Relaxed structures: Fm-3m CaTe(100) on P42/nmc ZrO2(001)

5 cells of CaTe(100) on 8 of ZrO2(001), with [031] along [110]; the film is strained by +1.1% and +1.1% in the plane and −0.2% along its normal. The learned potential PET-MAD placed the film on the substrate, for up to three pairs of terminations. DFT then relaxed up to 6 Å on each side of the interface, with the rest of the substrate held and the rest of the film rigid, and the same atoms of each slab alone.

The strained slab of Fm-3m CaTe(100) alone (30 Ca and 30 Te atoms), relaxed in r2SCAN+rVV10:
60
Lattice="7.1917 7.1917 0 -7.1917 7.1917 0 0 0 30.24" pbc="T T F"
Te 4.262 5.775 7.15
Te -0.053 7.214 7.148
Te -1.491 2.899 7.151
Te -4.367 8.653 7.15
Te 1.385 11.529 7.151
Ca 1.387 4.335 7.313
Ca -2.929 5.774 7.313
Ca 7.14 7.212 7.314
Ca 2.826 8.65 7.313
Ca -1.49 10.089 7.312
Ca -1.491 2.899 10.337
Ca 4.263 5.776 10.336
Ca -0.052 7.214 10.336
Ca -4.367 8.652 10.336
Ca 1.387 11.529 10.337
Te 1.383 4.338 10.391
Te -2.93 5.777 10.391
Te 7.137 7.215 10.391
Te 2.822 8.653 10.391
Te -1.492 10.093 10.39
Te -1.492 2.899 13.533
Ca 1.385 4.337 13.533
Ca -2.93 5.775 13.533
Te 4.261 5.775 13.533
Te -0.054 7.214 13.533
Ca 7.138 7.214 13.533
Te -4.369 8.652 13.533
Ca 2.823 8.652 13.533
Ca -1.492 10.09 13.533
Te 1.385 11.529 13.533
Ca -1.492 2.899 16.707
Te 1.385 4.337 16.707
Te -2.93 5.775 16.707
Ca 4.261 5.775 16.707
Ca -0.054 7.214 16.707
Te 7.138 7.214 16.707
Ca -4.369 8.652 16.707
Te 2.823 8.652 16.707
Te -1.492 10.09 16.707
Ca 1.385 11.529 16.707
Te -1.489 2.902 19.851
Ca 1.392 4.341 19.901
Ca -2.923 5.78 19.901
Te 4.265 5.779 19.851
Te -0.05 7.217 19.851
Ca 7.146 7.218 19.901
Te -4.365 8.656 19.851
Ca 2.831 8.656 19.901
Ca -1.484 10.095 19.901
Te 1.388 11.532 19.851
Ca -1.492 2.897 22.932
Ca 4.261 5.774 22.932
Ca -0.054 7.212 22.932
Ca -4.369 8.65 22.932
Ca 1.384 11.527 22.932
Te 1.381 4.335 23.092
Te -2.934 5.774 23.092
Te 7.135 7.212 23.092
Te 2.82 8.65 23.092
Te -1.495 10.089 23.092
